Relaxed structures: P63/mmc V2AlC(0001) on P63/mmc Mg(0001)

19 cells of V2AlC(0001) on 16 of Mg(0001), with [7-810] along [11-20]; the film is strained by +0.1% and +0.1% in the plane and −0.1% along its normal. The learned potential PET-MAD placed the film on the substrate, for up to three pairs of terminations. DFT then relaxed up to 6 Å on each side of the interface, with the rest of the substrate held and the rest of the film rigid, and the same atoms of each slab alone.

The interface (38 Al, 38 C, 80 Mg and 76 V atoms), relaxed in r2SCAN+rVV10:
232
Lattice="12.567 0 0 -6.2835 10.8834 0 0 0 38.4" pbc="T T F"
Mg 1.571 0.907 7.298
Mg 4.713 0.907 7.298
Mg 7.855 0.907 7.298
Mg 10.996 0.907 7.298
Mg 0 3.628 7.298
Mg 3.142 3.628 7.298
Mg 6.284 3.628 7.298
Mg 9.425 3.628 7.298
Mg -1.571 6.349 7.298
Mg 1.571 6.349 7.298
Mg 4.713 6.349 7.298
Mg 7.855 6.349 7.298
Mg -3.142 9.07 7.298
Mg 0 9.07 7.298
Mg 3.142 9.07 7.298
Mg 6.284 9.07 7.298
Mg 0.001 1.813 9.914
Mg 3.143 1.813 9.914
Mg 6.285 1.813 9.914
Mg 9.427 1.813 9.914
Mg -1.57 4.534 9.914
Mg 1.572 4.534 9.914
Mg 4.714 4.534 9.914
Mg 7.856 4.534 9.914
Mg -3.14 7.255 9.914
Mg 0.001 7.255 9.914
Mg 3.143 7.255 9.914
Mg 6.285 7.255 9.914
Mg -4.711 9.975 9.914
Mg -1.57 9.975 9.914
Mg 1.572 9.975 9.914
Mg 4.714 9.975 9.914
Mg 1.571 0.907 12.511
Mg 4.713 0.907 12.511
Mg 7.854 0.907 12.511
Mg 10.996 0.907 12.511
Mg 0 3.628 12.511
Mg 3.142 3.628 12.511
Mg 6.283 3.628 12.511
Mg 9.425 3.628 12.511
Mg -1.571 6.349 12.511
Mg 1.571 6.349 12.511
Mg 4.713 6.349 12.511
Mg 7.854 6.349 12.511
Mg -3.142 9.069 12.511
Mg 0 9.069 12.511
Mg 3.142 9.069 12.511
Mg 6.283 9.069 12.511
Mg 0.016 1.84 15.093
Mg 3.134 1.814 15.058
Mg 6.285 1.797 15.106
Mg 9.44 1.812 15.097
Mg -1.589 4.549 15.071
Mg 1.573 4.549 15.107
Mg 4.713 4.495 15.083
Mg 7.862 4.549 15.078
Mg -3.147 7.248 15.075
Mg 6.264 7.244 15.098
Mg -0.01 7.276 15.099
Mg 3.106 7.267 15.075
Mg 4.717 9.942 15.068
Mg -4.733 9.977 15.113
Mg -1.601 9.988 15.088
Mg 1.6 10.008 15.068
Mg 11.14 0.739 17.625
Mg 4.511 6.233 17.615
Mg 0.078 9.275 17.605
Mg 4.603 0.945 17.678
Mg 7.865 0.95 17.701
Mg 1.65 0.97 17.685
Mg 3.124 3.53 17.683
Mg 9.385 3.578 17.689
Mg -0.149 3.743 17.658
Mg 6.442 3.676 17.667
Mg -1.531 6.339 17.687
Mg 1.536 6.36 17.709
Mg 7.84 6.432 17.68
Mg -3.161 8.914 17.677
Mg 6.271 9.036 17.704
Mg 3.15 9.069 17.689
V 5.807 0.732 20.148
V 3.114 1.887 20.133
V 8.072 2.48 20.134
V 2.781 4.791 20.139
V 0.111 5.883 20.137
V 2.473 7.616 20.131
V 7.438 8.17 20.14
V 4.754 9.366 20.131
V 2.113 10.45 20.129
V 0.755 0.139 20.154
V 10.678 1.37 20.195
V 0.501 2.982 20.175
V 5.357 3.615 20.162
V -2.125 4.217 20.154
V 7.739 5.265 20.163
V 5.156 6.494 20.203
V -2.561 7.071 20.153
V -0.228 8.708 20.205
V -2.813 9.961 20.166
C 4.127 0.57 21.244
C 9.038 1.118 21.23
C 1.466 1.663 21.247
C 6.411 2.281 21.213
C -1.172 2.857 21.248
C 3.743 3.42 21.249
C 8.757 3.979 21.238
C 1.126 4.552 21.215
C 6.086 5.117 21.247
C -1.526 5.729 21.249
C 3.463 6.291 21.23
C 8.387 6.83 21.248
C 0.809 7.403 21.229
C 5.77 8.026 21.235
C 3.112 9.139 21.24
C -4.487 9.715 21.217
C 0.467 10.261 21.233
C 5.4 10.878 21.24
C -1.873 8.577 21.253
V 2.453 0.358 22.37
V 7.404 0.931 22.364
V -0.197 1.504 22.383
V 4.765 2.081 22.368
V 9.72 2.652 22.376
V 2.117 3.223 22.371
V 7.078 3.79 22.372
V -0.521 4.375 22.376
V 4.427 4.943 22.38
V -3.173 5.512 22.373
V 1.792 6.084 22.363
V 6.75 6.664 22.382
V -0.859 7.23 22.38
V 4.104 7.815 22.371
V -3.512 8.38 22.376
V 1.463 8.945 22.37
V 6.418 9.532 22.368
V -1.188 10.102 22.382
V 3.761 10.668 22.37
Al 0.796 0.168 24.531
Al 5.757 0.74 24.531
Al 10.718 1.313 24.531
Al 3.111 1.886 24.531
Al 8.072 2.459 24.531
Al 0.466 3.032 24.531
Al 5.427 3.604 24.531
Al -2.18 4.177 24.531
Al 2.781 4.75 24.531
Al 7.742 5.323 24.531
Al 0.135 5.896 24.531
Al 5.096 6.469 24.531
Al -2.511 7.041 24.531
Al 2.45 7.614 24.531
Al 7.411 8.187 24.531
Al -0.196 8.76 24.531
Al 4.765 9.332 24.531
Al -2.841 9.905 24.531
Al 2.119 10.478 24.531
V 2.45 0.359 26.677
V 7.41 0.932 26.677
V -0.196 1.505 26.677
V 4.765 2.078 26.677
V 9.725 2.651 26.677
V 2.119 3.223 26.677
V 7.08 3.796 26.677
V -0.527 4.369 26.677
V 4.434 4.942 26.677
V -3.172 5.515 26.677
V 1.788 6.088 26.677
V 6.749 6.66 26.677
V -0.857 7.233 26.677
V 4.103 7.806 26.677
V -3.503 8.379 26.677
V 1.458 8.951 26.677
V 6.418 9.524 26.677
V -1.188 10.097 26.677
V 3.773 10.67 26.677
C 4.103 0.551 27.809
C 9.064 1.123 27.809
C 1.457 1.696 27.809
C 6.418 2.269 27.809
C -1.188 2.842 27.809
C 3.772 3.415 27.809
C 8.733 3.987 27.809
C 1.127 4.56 27.809
C 6.087 5.133 27.809
C -1.519 5.706 27.809
C 3.442 6.279 27.809
C 8.402 6.852 27.809
C 0.796 7.424 27.809
C 5.757 7.997 27.809
C -1.85 8.57 27.809
C 3.111 9.143 27.809
C -4.495 9.716 27.809
C 0.465 10.288 27.809
C 5.426 10.861 27.809
V 0.797 0.17 28.93
V 5.758 0.743 28.93
V 10.719 1.315 28.93
V 3.112 1.888 28.93
V 8.073 2.461 28.93
V 0.466 3.034 28.93
V 5.427 3.607 28.93
V -2.179 4.179 28.93
V 2.781 4.752 28.93
V 7.742 5.325 28.93
V 0.136 5.898 28.93
V 5.096 6.471 28.93
V -2.51 7.043 28.93
V 2.451 7.616 28.93
V 7.411 8.189 28.93
V -0.195 8.762 28.93
V 4.766 9.335 28.93
V -2.841 9.907 28.93
V 2.12 10.48 28.93
Al 2.449 0.369 31.134
Al 7.41 0.942 31.134
Al -0.197 1.515 31.134
Al 4.764 2.088 31.134
Al 9.725 2.66 31.134
Al 2.118 3.233 31.134
Al 7.079 3.806 31.134
Al -0.527 4.379 31.134
Al 4.433 4.952 31.134
Al -3.173 5.524 31.134
Al 1.788 6.097 31.134
Al 6.748 6.67 31.134
Al -0.858 7.243 31.134
Al 4.103 7.816 31.134
Al -3.504 8.389 31.134
Al 1.457 8.961 31.134
Al 6.418 9.534 31.134
Al -1.189 10.107 31.134
Al 3.772 10.68 31.134

The strained slab of P63/mmc V2AlC(0001) alone (38 Al, 38 C and 76 V atoms), relaxed in r2SCAN+rVV10:
152
Lattice="12.567 0 0 -6.2835 10.8834 0 0 0 24" pbc="T T F"
V 0.797 0.166 6.517
V 5.758 0.739 6.517
V 10.719 1.312 6.517
V 3.112 1.884 6.517
V 8.073 2.457 6.517
V 0.467 3.03 6.517
V 5.428 3.603 6.517
V -2.179 4.176 6.517
V 2.782 4.748 6.517
V 7.742 5.321 6.517
V 0.136 5.894 6.517
V 5.097 6.467 6.517
V -2.51 7.04 6.517
V 2.451 7.613 6.517
V 7.412 8.185 6.517
V -0.195 8.758 6.517
V 4.766 9.331 6.517
V -2.84 9.904 6.517
V 2.12 10.476 6.517
C 4.104 0.55 7.557
C 9.065 1.123 7.557
C 1.458 1.696 7.557
C 6.419 2.269 7.557
C -1.187 2.842 7.557
C 3.773 3.414 7.557
C 8.734 3.987 7.557
C 1.128 4.56 7.557
C 6.088 5.133 7.557
C -1.518 5.706 7.557
C 3.443 6.279 7.557
C 8.403 6.851 7.557
C 0.797 7.424 7.557
C 5.758 7.997 7.557
C -1.849 8.57 7.557
C 3.112 9.143 7.557
C -4.494 9.715 7.557
C 0.466 10.288 7.557
C 5.427 10.861 7.557
V 2.448 0.362 8.707
V 7.409 0.935 8.707
V -0.197 1.508 8.707
V 4.763 2.081 8.707
V 9.724 2.654 8.707
V 2.118 3.227 8.707
V 7.078 3.799 8.707
V -0.528 4.372 8.707
V 4.433 4.945 8.707
V -3.174 5.518 8.707
V 1.787 6.091 8.707
V 6.748 6.663 8.707
V -0.859 7.236 8.707
V 4.102 7.809 8.707
V -3.504 8.382 8.707
V 1.456 8.955 8.707
V 6.417 9.527 8.707
V -1.189 10.1 8.707
V 3.771 10.673 8.707
Al 0.797 0.167 10.872
Al 5.758 0.74 10.872
Al 10.719 1.313 10.872
Al 3.112 1.886 10.872
Al 8.073 2.458 10.872
Al 0.466 3.031 10.872
Al 5.427 3.604 10.872
Al -2.179 4.177 10.872
Al 2.781 4.75 10.872
Al 7.742 5.323 10.872
Al 0.136 5.895 10.872
Al 5.096 6.468 10.872
Al -2.51 7.041 10.872
Al 2.451 7.614 10.872
Al 7.411 8.187 10.872
Al -0.195 8.759 10.872
Al 4.766 9.332 10.872
Al -2.841 9.905 10.872
Al 2.12 10.478 10.872
V 2.45 0.359 13.018
V 7.411 0.932 13.018
V -0.195 1.505 13.018
V 4.765 2.078 13.018
V 9.726 2.65 13.018
V 2.12 3.223 13.018
V 7.08 3.796 13.018
V -0.526 4.369 13.018
V 4.435 4.942 13.018
V -3.172 5.514 13.018
V 1.789 6.087 13.018
V 6.75 6.66 13.018
V -0.857 7.233 13.018
V 4.104 7.806 13.018
V -3.502 8.378 13.018
V 1.458 8.951 13.018
V 6.419 9.524 13.018
V -1.187 10.097 13.018
V 3.773 10.67 13.018
C 4.104 0.55 14.149
C 9.064 1.123 14.149
C 1.458 1.696 14.149
C 6.419 2.269 14.149
C -1.188 2.842 14.149
C 3.773 3.414 14.149
C 8.734 3.987 14.149
C 1.127 4.56 14.149
C 6.088 5.133 14.149
C -1.518 5.706 14.149
C 3.442 6.278 14.149
C 8.403 6.851 14.149
C 0.797 7.424 14.149
C 5.757 7.997 14.149
C -1.849 8.57 14.149
C 3.111 9.142 14.149
C -4.495 9.715 14.149
C 0.466 10.288 14.149
C 5.426 10.861 14.149
V 0.798 0.169 15.271
V 5.758 0.742 15.271
V 10.719 1.315 15.271
V 3.113 1.888 15.271
V 8.073 2.461 15.271
V 0.467 3.033 15.271
V 5.428 3.606 15.271
V -2.179 4.179 15.271
V 2.782 4.752 15.271
V 7.743 5.325 15.271
V 0.136 5.898 15.271
V 5.097 6.47 15.271
V -2.509 7.043 15.271
V 2.451 7.616 15.271
V 7.412 8.189 15.271
V -0.194 8.761 15.271
V 4.766 9.334 15.271
V -2.84 9.907 15.271
V 2.121 10.48 15.271
Al 2.45 0.369 17.475
Al 7.41 0.942 17.475
Al -0.196 1.514 17.475
Al 4.765 2.087 17.475
Al 9.725 2.66 17.475
Al 2.119 3.233 17.475
Al 7.08 3.806 17.475
Al -0.527 4.378 17.475
Al 4.434 4.951 17.475
Al -3.172 5.524 17.475
Al 1.788 6.097 17.475
Al 6.749 6.67 17.475
Al -0.857 7.243 17.475
Al 4.103 7.815 17.475
Al -3.503 8.388 17.475
Al 1.458 8.961 17.475
Al 6.418 9.534 17.475
Al -1.188 10.107 17.475
Al 3.773 10.679 17.475

The interface (38 Al, 38 C, 80 Mg and 76 V atoms), relaxed in r2SCAN+rVV10:
232
Lattice="12.567 0 0 -6.2835 10.8834 0 0 0 38.4" pbc="T T F"
Mg 1.571 0.907 7.331
Mg 4.713 0.907 7.331
Mg 7.855 0.907 7.331
Mg 10.996 0.907 7.331
Mg 0 3.628 7.331
Mg 3.142 3.628 7.331
Mg 6.284 3.628 7.331
Mg 9.425 3.628 7.331
Mg -1.571 6.349 7.331
Mg 1.571 6.349 7.331
Mg 4.713 6.349 7.331
Mg 7.855 6.349 7.331
Mg -3.142 9.07 7.331
Mg 0 9.07 7.331
Mg 3.142 9.07 7.331
Mg 6.284 9.07 7.331
Mg 0.001 1.813 9.947
Mg 3.143 1.813 9.947
Mg 6.285 1.813 9.947
Mg 9.427 1.813 9.947
Mg -1.57 4.534 9.947
Mg 1.572 4.534 9.947
Mg 4.714 4.534 9.947
Mg 7.856 4.534 9.947
Mg -3.14 7.255 9.947
Mg 0.001 7.255 9.947
Mg 3.143 7.255 9.947
Mg 6.285 7.255 9.947
Mg -4.711 9.975 9.947
Mg -1.57 9.975 9.947
Mg 1.572 9.975 9.947
Mg 4.714 9.975 9.947
Mg 1.571 0.907 12.544
Mg 4.713 0.907 12.544
Mg 7.854 0.907 12.544
Mg 10.996 0.907 12.544
Mg 0 3.628 12.544
Mg 3.142 3.628 12.544
Mg 6.283 3.628 12.544
Mg 9.425 3.628 12.544
Mg -1.571 6.349 12.544
Mg 1.571 6.349 12.544
Mg 4.713 6.349 12.544
Mg 7.854 6.349 12.544
Mg -3.142 9.069 12.544
Mg 0 9.069 12.544
Mg 3.142 9.069 12.544
Mg 6.283 9.069 12.544
Mg -0.004 1.81 15.11
Mg 3.117 1.823 15.106
Mg 6.282 1.806 15.124
Mg 9.443 1.812 15.115
Mg -1.591 4.533 15.1
Mg 4.721 4.509 15.098
Mg 7.841 4.548 15.134
Mg 1.595 4.551 15.109
Mg -0.012 7.235 15.133
Mg -3.133 7.257 15.104
Mg 3.13 7.268 15.12
Mg 6.288 7.268 15.101
Mg -4.7 9.973 15.144
Mg -1.564 9.978 15.102
Mg 1.574 9.998 15.102
Mg 4.706 9.96 15.107
Mg 4.576 0.865 17.645
Mg -0.01 3.707 17.585
Mg 4.753 6.263 17.589
Mg 0.106 9.112 17.635
Mg 11.095 0.834 17.694
Mg 1.584 0.921 17.706
Mg 7.85 0.981 17.698
Mg 9.39 3.532 17.685
Mg 3.174 3.634 17.724
Mg 6.326 3.621 17.709
Mg -1.638 6.276 17.721
Mg 1.56 6.342 17.715
Mg 7.873 6.494 17.701
Mg -3.035 8.997 17.702
Mg 3.087 9.066 17.718
Mg 6.201 9.092 17.681
Al 0.337 0.357 20.184
Al 5.423 0.978 20.241
Al 10.217 1.618 20.204
Al 2.692 2.092 20.183
Al 7.654 2.701 20.162
Al 4.963 3.853 20.195
Al -2.568 4.46 20.213
Al 2.343 5.002 20.188
Al 7.249 5.465 20.209
Al -0.221 6.098 20.187
Al -2.961 7.272 20.178
Al 1.983 7.827 20.178
Al 7.04 8.376 20.213
Al -0.705 8.971 20.241
Al 4.399 9.58 20.187
Al -3.3 10.226 20.191
Al 1.683 10.615 20.196
Al 0.044 3.204 20.259
Al 4.644 6.758 20.259
V 11.277 0.211 22.324
V 3.677 0.779 22.335
V 8.622 1.346 22.324
V 1.03 1.913 22.336
V 5.991 2.503 22.333
V -1.621 3.07 22.339
V 3.336 3.64 22.325
V 8.303 4.211 22.333
V 0.698 4.784 22.339
V 5.65 5.36 22.339
V -1.943 5.937 22.327
V 3.003 6.506 22.341
V 7.969 7.067 22.329
V 0.363 7.649 22.337
V 5.332 8.229 22.339
V -2.296 8.798 22.33
V 2.683 9.36 22.323
V -4.928 9.942 22.335
V 0.036 10.507 22.338
C 9.623 0.012 23.443
C 4.336 2.307 23.45
C 8.968 5.738 23.449
C 2.023 0.583 23.454
C 6.976 1.158 23.452
C -0.625 1.732 23.453
C 9.292 2.873 23.45
C 1.689 3.446 23.454
C 6.65 4.026 23.454
C -0.958 4.597 23.454
C 3.999 5.168 23.455
C 1.354 6.313 23.458
C 6.318 6.887 23.456
C -1.29 7.464 23.451
C 3.675 8.031 23.453
C -3.94 8.601 23.452
C 1.031 9.175 23.453
C 5.986 9.757 23.453
C -1.62 10.322 23.453
V 0.364 0.395 24.582
V 5.327 0.968 24.581
V 10.284 1.538 24.577
V 2.682 2.113 24.58
V 7.641 2.685 24.581
V 0.034 3.258 24.583
V 4.994 3.832 24.581
V 9.956 4.405 24.58
V 2.349 4.975 24.584
V 7.311 5.55 24.582
V -0.299 6.123 24.583
V 4.664 6.697 24.584
V -2.944 7.267 24.578
V 2.019 7.843 24.583
V 6.979 8.414 24.583
V -0.628 8.987 24.581
V 4.332 9.563 24.578
V -3.272 10.132 24.582
V 1.689 10.704 24.578
Al 11.279 0.205 26.725
Al 3.672 0.777 26.725
Al 8.633 1.35 26.725
Al 1.027 1.923 26.725
Al 5.987 2.496 26.725
Al -1.619 3.069 26.725
Al 3.342 3.642 26.725
Al 8.302 4.214 26.725
Al 0.696 4.787 26.725
Al 5.657 5.36 26.725
Al -1.95 5.933 26.725
Al 3.011 6.506 26.725
Al 7.972 7.078 26.725
Al 0.365 7.651 26.725
Al 5.326 8.224 26.725
Al -2.28 8.797 26.725
Al 2.68 9.37 26.725
Al -4.926 9.942 26.725
Al 0.035 10.515 26.725
V 0.366 0.398 28.876
V 5.327 0.971 28.876
V 10.287 1.544 28.876
V 2.681 2.116 28.876
V 7.642 2.689 28.876
V 0.035 3.262 28.876
V 4.996 3.835 28.876
V 9.957 4.408 28.876
V 2.35 4.981 28.876
V 7.311 5.553 28.876
V -0.295 6.126 28.876
V 4.665 6.699 28.876
V -2.941 7.272 28.876
V 2.02 7.845 28.876
V 6.98 8.417 28.876
V -0.626 8.99 28.876
V 4.335 9.563 28.876
V -3.272 10.136 28.876
V 1.689 10.709 28.876
C 9.624 0.016 30.008
C 2.018 0.589 30.008
C 6.978 1.161 30.008
C -0.628 1.734 30.008
C 4.332 2.307 30.008
C 9.293 2.88 30.008
C 1.687 3.453 30.008
C 6.647 4.026 30.008
C -0.959 4.598 30.008
C 4.002 5.171 30.008
C 8.962 5.744 30.008
C 1.356 6.317 30.008
C 6.317 6.89 30.008
C -1.29 7.462 30.008
C 3.671 8.035 30.008
C -3.935 8.608 30.008
C 1.025 9.181 30.008
C 5.986 9.754 30.008
C -1.62 10.326 30.008
V 11.276 0.204 31.072
V 3.67 0.777 31.072
V 8.631 1.35 31.072
V 1.024 1.923 31.072
V 5.985 2.495 31.072
V -1.621 3.068 31.072
V 3.339 3.641 31.072
V 8.3 4.214 31.072
V 0.694 4.787 31.072
V 5.654 5.359 31.072
V -1.952 5.932 31.072
V 3.009 6.505 31.072
V 7.969 7.078 31.072
V 0.363 7.651 31.072
V 5.324 8.223 31.072
V -2.283 8.796 31.072
V 2.678 9.369 31.072
V -4.928 9.942 31.072
V 0.032 10.515 31.072

The strained slab of P63/mmc V2AlC(0001) alone (38 Al, 38 C and 76 V atoms), relaxed in r2SCAN+rVV10:
152
Lattice="12.567 0 0 -6.2835 10.8834 0 0 0 24" pbc="T T F"
Al 0.366 0.388 6.595
Al 5.327 0.961 6.595
Al 10.288 1.534 6.595
Al 2.681 2.106 6.595
Al 7.642 2.679 6.595
Al 0.035 3.252 6.595
Al 4.996 3.825 6.595
Al 9.957 4.398 6.595
Al 2.35 4.97 6.595
Al 7.311 5.543 6.595
Al -0.295 6.116 6.595
Al 4.666 6.689 6.595
Al -2.941 7.262 6.595
Al 2.02 7.834 6.595
Al 6.98 8.407 6.595
Al -0.626 8.98 6.595
Al 4.335 9.553 6.595
Al -3.272 10.126 6.595
Al 1.689 10.699 6.595
V 11.277 0.203 8.737
V 3.671 0.775 8.737
V 8.631 1.348 8.737
V 1.025 1.921 8.737
V 5.986 2.494 8.737
V -1.621 3.067 8.737
V 3.34 3.64 8.737
V 8.301 4.212 8.737
V 0.694 4.785 8.737
V 5.655 5.358 8.737
V -1.951 5.931 8.737
V 3.009 6.504 8.737
V 7.97 7.076 8.737
V 0.364 7.649 8.737
V 5.324 8.222 8.737
V -2.282 8.795 8.737
V 2.679 9.368 8.737
V -4.928 9.941 8.737
V 0.033 10.513 8.737
C 9.625 0.009 9.861
C 2.019 0.582 9.861
C 6.979 1.155 9.861
C -0.627 1.728 9.861
C 4.334 2.3 9.861
C 9.294 2.873 9.861
C 1.688 3.446 9.861
C 6.649 4.019 9.861
C -0.958 4.592 9.861
C 4.003 5.164 9.861
C 8.964 5.737 9.861
C 1.357 6.31 9.861
C 6.318 6.883 9.861
C -1.288 7.456 9.861
C 3.672 8.028 9.861
C -3.934 8.601 9.861
C 1.027 9.174 9.861
C 5.987 9.747 9.861
C -1.619 10.32 9.861
V 0.366 0.389 10.986
V 5.327 0.961 10.986
V 10.288 1.534 10.986
V 2.682 2.107 10.986
V 7.642 2.68 10.986
V 0.036 3.252 10.986
V 4.996 3.825 10.986
V 9.957 4.398 10.986
V 2.351 4.971 10.986
V 7.311 5.544 10.986
V -0.295 6.117 10.986
V 4.666 6.689 10.986
V -2.941 7.262 10.986
V 2.02 7.835 10.986
V 6.981 8.408 10.986
V -0.626 8.981 10.986
V 4.335 9.553 10.986
V -3.271 10.126 10.986
V 1.689 10.699 10.986
Al 11.279 0.201 13.128
Al 3.672 0.773 13.128
Al 8.633 1.346 13.128
Al 1.026 1.919 13.128
Al 5.987 2.492 13.128
Al -1.619 3.065 13.128
Al 3.341 3.638 13.128
Al 8.302 4.21 13.128
Al 0.696 4.783 13.128
Al 5.657 5.356 13.128
Al -1.95 5.929 13.128
Al 3.011 6.502 13.128
Al 7.971 7.074 13.128
Al 0.365 7.647 13.128
Al 5.326 8.22 13.128
Al -2.281 8.793 13.128
Al 2.68 9.366 13.128
Al -4.926 9.938 13.128
Al 0.034 10.511 13.128
V 0.366 0.394 15.279
V 5.327 0.967 15.279
V 10.287 1.54 15.279
V 2.681 2.112 15.279
V 7.642 2.685 15.279
V 0.035 3.258 15.279
V 4.996 3.831 15.279
V 9.957 4.404 15.279
V 2.35 4.977 15.279
V 7.311 5.549 15.279
V -0.296 6.122 15.279
V 4.665 6.695 15.279
V -2.941 7.268 15.279
V 2.019 7.841 15.279
V 6.98 8.413 15.279
V -0.626 8.986 15.279
V 4.335 9.559 15.279
V -3.272 10.132 15.279
V 1.689 10.705 15.279
C 9.624 0.012 16.411
C 2.017 0.585 16.411
C 6.978 1.157 16.411
C -0.628 1.73 16.411
C 4.332 2.303 16.411
C 9.293 2.876 16.411
C 1.687 3.449 16.411
C 6.647 4.021 16.411
C -0.959 4.594 16.411
C 4.002 5.167 16.411
C 8.962 5.74 16.411
C 1.356 6.313 16.411
C 6.316 6.886 16.411
C -1.29 7.458 16.411
C 3.671 8.031 16.411
C -3.936 8.604 16.411
C 1.025 9.177 16.411
C 5.986 9.75 16.411
C -1.621 10.322 16.411
V 11.276 0.2 17.475
V 3.67 0.773 17.475
V 8.63 1.346 17.475
V 1.024 1.919 17.475
V 5.985 2.491 17.475
V -1.622 3.064 17.475
V 3.339 3.637 17.475
V 8.3 4.21 17.475
V 0.693 4.782 17.475
V 5.654 5.355 17.475
V -1.952 5.928 17.475
V 3.008 6.501 17.475
V 7.969 7.074 17.475
V 0.363 7.647 17.475
V 5.323 8.219 17.475
V -2.283 8.792 17.475
V 2.678 9.365 17.475
V -4.929 9.938 17.475
V 0.032 10.511 17.475
